Relaxed structures from a DFT study of these cases:
- interstitial S in NiSi (Pnma); S takes a site of Ni and pushes that atom out
- a neutral Ni vacancy in NiSi (Pnma)
- S trapped at a vacancy of Ni in NiSi (Pnma)
- a neutral Si vacancy in NiSi (Pnma)
- S trapped at a vacancy of Si in NiSi (Pnma)
- S migration by the interstitial mechanism in NiSi (Pnma); at rest S takes a site of Ni and pushes that atom out

They can include metastable forms, forms that only their symmetry keeps from distorting, and reference structures, such as a clean host or a free molecule. Many lattices were held, and may come from another functional. Learned potentials proposed many of the starting structures, and made any amorphous part.

A supercell (48 Ni, 1 S and 48 Si atoms), relaxed in r2SCAN:
97
Lattice="0 0 -11.1441 0 -10.0322 -5.572 -10.2128 0 -5.572" pbc="T T T"
Ni -10.144 -9.166 -21.218
Si -9.261 -9.193 -19.042
Si -9.252 -5.856 -19.01
Ni -7.696 -7.523 -18.442
Ni -5.183 -7.507 -17.766
Si -6.752 -9.206 -17.188
Si -6.773 -5.821 -17.193
Si -3.503 -7.543 -16.263
Si -8.586 -4.162 -16.256
Si -8.588 -0.858 -16.258
Si -8.524 -7.503 -16.245
Ni -5.084 -9.183 -15.661
Ni -10.116 -9.119 -15.704
Ni -5.106 -5.839 -15.654
Ni -10.192 -2.51 -15.656
Ni -10.146 -5.888 -15.647
Ni -7.609 -9.199 -14.99
Ni -2.545 -5.916 -14.984
Ni -7.607 -5.816 -14.989
Ni -7.618 -2.506 -14.975
Ni -2.511 -9.145 -14.944
Si -6.043 -7.515 -14.403
Si -0.894 -7.527 -14.365
Si -5.998 -4.152 -14.374
Si -5.997 -0.855 -14.37
Si -4.227 -9.169 -13.492
Si -9.262 -5.857 -13.47
Si -4.229 -5.876 -13.458
Si -9.301 -2.51 -13.459
Si -9.253 -9.193 -13.436
Si -4.064 -2.507 -13.335
Ni -7.695 -7.526 -12.871
Ni -2.601 -7.517 -12.873
Ni -7.681 -4.155 -12.876
Ni -7.683 -0.861 -12.877
Ni -2.642 -4.359 -12.759
Ni -2.64 -0.656 -12.758
Ni -5.183 -7.539 -12.198
Ni -0.006 -7.527 -12.189
Ni -5.148 -4.185 -12.175
Ni -0.058 -4.172 -12.185
Ni -5.147 -0.831 -12.173
Si -6.776 -9.222 -11.619
Si -1.611 -9.156 -11.618
Si -6.755 -5.839 -11.616
Si -6.735 -2.505 -11.596
Si -1.624 -5.92 -11.535
Si -1.712 -2.507 -11.53
Si -8.525 -7.543 -10.672
Si -3.501 -7.506 -10.695
Si -8.571 -4.178 -10.676
Si -8.569 -0.84 -10.679
Si -3.476 -4.226 -10.618
Si -3.473 -0.789 -10.616
Ni -10.126 -2.506 -10.156
Ni -5.108 -9.204 -10.081
Ni -10.115 -5.926 -10.133
Ni -5.084 -5.869 -10.088
Ni -5.053 -2.509 -10.089
Ni -7.607 -9.23 -9.418
Ni -2.546 -9.131 -9.413
Ni -2.516 -5.899 -9.374
Ni -7.605 -5.845 -9.415
Ni -7.617 -2.505 -9.416
Ni -2.517 -2.506 -9.383
Si -6.043 -7.529 -8.825
Si -0.896 -7.518 -8.791
Si -6.031 -4.171 -8.84
Si -0.895 -4.213 -8.84
Si -6.032 -0.839 -8.843
Si -0.897 -0.801 -8.841
Si -4.23 -9.174 -7.883
Si -4.229 -5.879 -7.914
Si -9.317 -2.508 -7.935
Si -4.196 -2.508 -7.884
Ni -2.593 -4.246 -7.357
Ni -2.595 -0.773 -7.358
Ni -2.602 -7.53 -7.301
Ni -7.722 -4.144 -7.318
Ni -7.721 -0.87 -7.317
Ni -5.178 -4.179 -6.654
Ni -5.179 -0.827 -6.657
Ni -0.006 -7.519 -6.616
Ni -0.029 -4.236 -6.629
Ni -0.028 -0.777 -6.631
Si -1.473 -2.507 -6.374
Si -1.623 -9.124 -5.962
Si -1.609 -5.891 -6.045
Si -6.75 -2.504 -6.022
Si -3.488 -4.431 -5.253
Si -3.49 -0.585 -5.253
Ni -5.064 -2.501 -4.495
S -2.801 -2.512 -4.4
Si -0.896 -4.505 -3.201
Si -0.896 -0.508 -3.201
Ni -1.476 -2.507 -2.636
Ni -0.06 -0.844 -1.039

A supercell (47 Ni, 1 S and 48 Si atoms), relaxed in r2SCAN:
96
Lattice="0 0 -11.1441 0 -10.0322 -5.572 -10.2128 0 -5.572" pbc="T T T"
Ni -10.18 -9.084 -21.151
Si -9.305 -9.164 -19.001
Si -9.286 -5.846 -19.026
Ni -7.691 -7.507 -18.454
Ni -5.15 -7.523 -17.771
Si -6.729 -9.198 -17.217
Si -6.731 -5.845 -17.181
Si -8.548 -7.5 -16.277
Si -8.573 -4.194 -16.258
Si -3.468 -7.528 -16.245
Si -8.719 -0.837 -16.086
Ni -10.171 -9.162 -15.704
Ni -5.042 -9.209 -15.681
Ni -10.17 -5.851 -15.656
Ni -5.061 -5.854 -15.661
Ni -10.181 -2.631 -15.583
Ni -7.578 -9.185 -15.035
Ni -2.498 -9.196 -14.965
Ni -7.604 -5.861 -14.982
Ni -2.532 -5.849 -14.976
Ni -7.631 -2.528 -14.978
Si -5.99 -7.535 -14.405
Si -6.011 -4.176 -14.399
Si -6.031 -0.836 -14.393
Si -0.923 -7.468 -14.339
Si -9.259 -8.998 -13.616
Si -4.182 -9.202 -13.469
Si -9.285 -5.862 -13.456
Si -4.211 -5.859 -13.458
Si -4.201 -2.509 -13.461
Si -9.302 -2.547 -13.43
Ni -7.667 -7.538 -12.873
Ni -2.61 -7.5 -12.865
Ni -7.689 -4.205 -12.883
Ni -2.618 -4.205 -12.883
Ni -7.716 -0.839 -12.898
Ni -2.573 -0.834 -12.878
Ni -5.155 -7.542 -12.201
Ni -0.043 -7.495 -12.167
Ni -5.149 -4.182 -12.198
Ni -0.049 -4.167 -12.197
Ni -5.14 -0.836 -12.204
Si -6.747 -9.203 -11.584
Si -1.65 -9.181 -11.636
Si -6.731 -5.861 -11.605
Si -1.642 -5.839 -11.596
Si -1.67 -2.57 -11.567
Si -6.729 -2.507 -11.644
Si -8.573 -7.513 -10.679
Si -3.49 -7.517 -10.687
Si -8.542 -4.206 -10.705
Si -3.471 -4.18 -10.673
Si -8.565 -0.837 -10.696
Si -3.418 -0.838 -10.703
Ni -5.068 -9.215 -10.088
Ni -10.169 -5.851 -10.082
Ni -5.061 -5.851 -10.088
Ni -10.17 -2.547 -10.131
Ni -5.043 -2.497 -10.109
Ni -7.578 -2.513 -9.461
Ni -7.63 -9.177 -9.401
Ni -2.533 -9.151 -9.415
Ni -2.533 -5.856 -9.404
Ni -7.605 -5.844 -9.407
Ni -2.499 -2.511 -9.394
Si -0.879 -0.839 -8.873
Si -6.014 -7.526 -8.828
Si -0.939 -7.5 -8.828
Si -5.993 -4.164 -8.835
Si -0.924 -4.237 -8.764
Si -5.986 -0.833 -8.847
Si -9.257 -2.713 -8.044
Si -4.204 -9.2 -7.89
Si -4.214 -5.851 -7.887
Si -4.184 -2.506 -7.895
Ni -2.616 -7.502 -7.312
Ni -7.666 -4.171 -7.303
Ni -2.611 -4.211 -7.292
Ni -7.624 -0.829 -7.305
Ni -2.57 -0.841 -7.319
S -9.829 -0.842 -7.045
Ni -0.045 -7.535 -6.624
Ni -5.153 -4.162 -6.628
Ni -0.042 -4.209 -6.595
Ni -5.141 -0.832 -6.628
Ni -0.042 -0.838 -6.634
Si -1.65 -2.525 -6.062
Si -1.667 -9.131 -5.992
Si -1.642 -5.866 -6.02
Si -6.747 -2.496 -6.019
Si -3.486 -4.191 -5.113
Si -3.46 -0.838 -5.113
Ni -5.071 -2.494 -4.516
Ni -2.531 -2.549 -3.841
Si -1.065 -0.834 -3.532
Si -0.943 -4.201 -3.254

A supercell (47 Ni, 1 S and 48 Si atoms), relaxed in r2SCAN:
96
Lattice="0 0 -11.1441 0 -10.0322 -5.572 -10.2128 0 -5.572" pbc="T T T"
Ni -10.184 -9.196 -21.232
Si -9.303 -9.187 -19.036
Si -9.298 -5.87 -19.038
Ni -7.695 -7.521 -18.452
Ni -5.162 -7.519 -17.776
Si -6.739 -9.2 -17.2
Si -6.75 -5.839 -17.194
Si -1.714 -9.079 -17.114
Si -8.562 -7.516 -16.263
Si -3.507 -7.52 -16.242
Si -8.582 -4.198 -16.233
Si -8.519 -0.836 -16.16
Ni -10.162 -9.168 -15.704
Ni -5.07 -9.215 -15.664
Ni -10.168 -5.86 -15.656
Ni -5.076 -5.847 -15.667
Ni -10.172 -2.507 -15.683
Ni -7.609 -9.212 -15.001
Ni -2.516 -9.185 -14.96
Ni -7.614 -5.862 -14.986
Ni -2.537 -5.876 -14.987
Ni -7.616 -2.532 -14.966
Si -6.017 -7.533 -14.404
Si -0.908 -7.508 -14.383
Si -6.005 -4.179 -14.395
Si -6.004 -0.834 -14.381
Si -4.203 -9.207 -13.459
Si -9.304 -9.139 -13.547
Si -9.289 -5.866 -13.461
Si -4.21 -5.86 -13.463
Si -9.305 -2.514 -13.461
Si -4.178 -2.502 -13.448
Ni -7.691 -7.549 -12.878
Ni -2.601 -7.517 -12.878
Ni -7.695 -4.194 -12.899
Ni -2.603 -4.209 -12.88
Ni -7.702 -0.839 -12.894
Ni -2.466 -0.84 -12.826
Ni -5.157 -7.531 -12.204
Ni -0.039 -7.529 -12.195
Ni -5.148 -4.174 -12.197
Ni -0.054 -4.192 -12.207
Ni -5.137 -0.838 -12.193
Si -6.738 -9.194 -11.598
Si -1.652 -9.182 -11.621
Si -6.741 -5.865 -11.622
Si -1.621 -5.856 -11.61
Si -6.746 -2.511 -11.625
Si -1.712 -2.615 -11.548
Si -8.576 -7.515 -10.678
Si -3.483 -7.511 -10.693
Si -8.546 -4.208 -10.735
Si -3.495 -4.197 -10.656
Si -8.556 -0.826 -10.723
Si -3.46 -0.839 -10.665
Ni -5.064 -9.201 -10.083
Ni -5.07 -5.855 -10.093
Ni -10.168 -5.848 -10.097
Ni -10.18 -2.534 -10.071
Ni -5.07 -2.495 -10.089
Ni -7.617 -9.174 -9.398
Ni -2.534 -9.146 -9.408
Ni -2.517 -5.855 -9.411
Ni -7.616 -5.838 -9.417
Ni -7.64 -2.509 -9.447
Ni -2.5 -2.509 -9.396
Si -6.02 -7.515 -8.827
Si -0.918 -7.509 -8.817
Si -6.015 -4.176 -8.829
Si -0.907 -4.195 -8.817
Si -6.022 -0.837 -8.802
Si -0.916 -0.834 -8.809
S -9.265 -2.591 -7.975
Si -4.189 -9.201 -7.875
Si -4.204 -5.84 -7.892
Si -4.195 -2.51 -7.898
Ni -2.613 -7.494 -7.311
Ni -7.708 -4.168 -7.294
Ni -2.588 -4.183 -7.303
Ni -2.591 -0.842 -7.291
Ni -7.717 -0.81 -7.245
Ni -0.043 -7.527 -6.628
Ni -5.15 -4.162 -6.626
Ni -0.039 -4.185 -6.631
Ni -5.142 -0.846 -6.615
Ni -0.043 -0.83 -6.63
Si -1.637 -5.848 -6.036
Si -6.727 -2.507 -6.009
Si -1.631 -2.517 -6.035
Si -3.468 -4.191 -5.109
Si -3.457 -0.834 -5.092
Ni -5.045 -2.502 -4.504
Ni -2.503 -2.531 -3.822
Si -1.025 -0.786 -3.466
Si -0.965 -4.243 -3.274
Si -0.079 -0.803 -1.043

A supercell (48 Ni, 1 S and 47 Si atoms), relaxed in r2SCAN:
96
Lattice="0 0 -11.1441 0 -10.0322 -5.572 -10.2128 0 -5.572" pbc="T T T"
Ni -10.171 -9.197 -21.235
Si -9.297 -9.195 -19.042
Si -9.309 -5.851 -19.04
Ni -7.708 -7.519 -18.443
Ni -5.151 -7.522 -17.768
Si -6.742 -9.191 -17.193
Si -6.738 -5.864 -17.167
Si -1.656 -9.183 -17.146
Si -3.469 -7.519 -16.251
Si -8.585 -0.839 -16.259
Si -8.602 -7.542 -16.234
Si -8.569 -4.187 -16.249
Ni -5.068 -9.194 -15.666
Ni -10.17 -5.841 -15.664
Ni -5.061 -5.85 -15.658
Ni -10.171 -2.514 -15.661
Ni -10.169 -9.235 -15.645
Ni -7.62 -9.207 -14.99
Ni -2.517 -9.188 -14.975
Ni -7.62 -5.86 -14.981
Ni -2.513 -5.848 -14.984
Ni -7.625 -2.505 -14.992
Si -6.014 -7.52 -14.395
Si -0.917 -7.524 -14.397
Si -6.029 -4.176 -14.397
Si -6.019 -0.833 -14.396
Si -4.199 -9.191 -13.465
Si -9.307 -5.856 -13.465
Si -4.184 -5.849 -13.463
Si -9.296 -2.512 -13.468
Si -4.203 -2.522 -13.466
Si -9.236 -9.158 -13.431
Ni -7.685 -7.496 -12.873
Ni -2.591 -7.525 -12.873
Ni -7.707 -4.187 -12.872
Ni -2.59 -4.175 -12.879
Ni -7.699 -0.837 -12.891
Ni -2.581 -0.842 -12.851
Ni -5.144 -7.515 -12.194
Ni -0.043 -7.523 -12.2
Ni -5.149 -4.186 -12.196
Ni -0.041 -4.168 -12.196
Ni -5.143 -0.838 -12.203
Si -6.752 -9.186 -11.617
Si -1.632 -9.198 -11.628
Si -6.746 -5.839 -11.594
Si -1.635 -5.848 -11.61
Si -6.743 -2.512 -11.621
Si -1.653 -2.523 -11.574
Si -8.571 -7.521 -10.677
Si -3.461 -7.529 -10.675
Si -8.602 -4.164 -10.664
Si -3.469 -4.19 -10.675
Si -8.545 -0.837 -10.717
Si -3.475 -0.837 -10.665
Ni -5.068 -9.203 -10.095
Ni -10.172 -5.863 -10.092
Ni -5.064 -5.859 -10.085
Ni -10.17 -2.468 -10.074
Ni -5.068 -2.516 -10.094
Ni -7.625 -9.197 -9.419
Ni -2.509 -9.197 -9.425
Ni -2.514 -5.856 -9.409
Ni -7.621 -5.842 -9.409
Ni -7.621 -2.496 -9.418
Ni -2.517 -2.511 -9.403
Si -6.029 -7.526 -8.823
Si -0.905 -7.514 -8.832
Si -6.014 -4.181 -8.822
Si -0.92 -4.18 -8.822
Si -6.014 -0.836 -8.829
Si -0.913 -0.836 -8.828
Si -4.204 -9.193 -7.895
Si -4.188 -5.861 -7.889
Si -9.238 -2.553 -7.861
Si -4.201 -2.512 -7.893
Ni -2.59 -7.537 -7.308
Ni -7.683 -4.214 -7.3
Ni -2.594 -4.179 -7.3
Ni -7.705 -0.84 -7.314
Ni -2.6 -0.836 -7.32
Ni -0.042 -7.536 -6.626
Ni -5.143 -4.183 -6.621
Ni -0.046 -4.177 -6.628
Ni -5.166 -0.831 -6.635
Ni -0.04 -0.835 -6.637
Si -1.637 -2.502 -6.055
Si -1.637 -5.857 -6.041
Si -6.748 -2.517 -6.045
Si -3.463 -4.177 -5.103
Si -3.486 -0.837 -5.138
Ni -5.069 -2.502 -4.521
Ni -2.511 -2.506 -3.852
Si -0.903 -4.184 -3.258
S -0.981 -0.832 -3.203
Ni -0.029 -0.836 -1.081
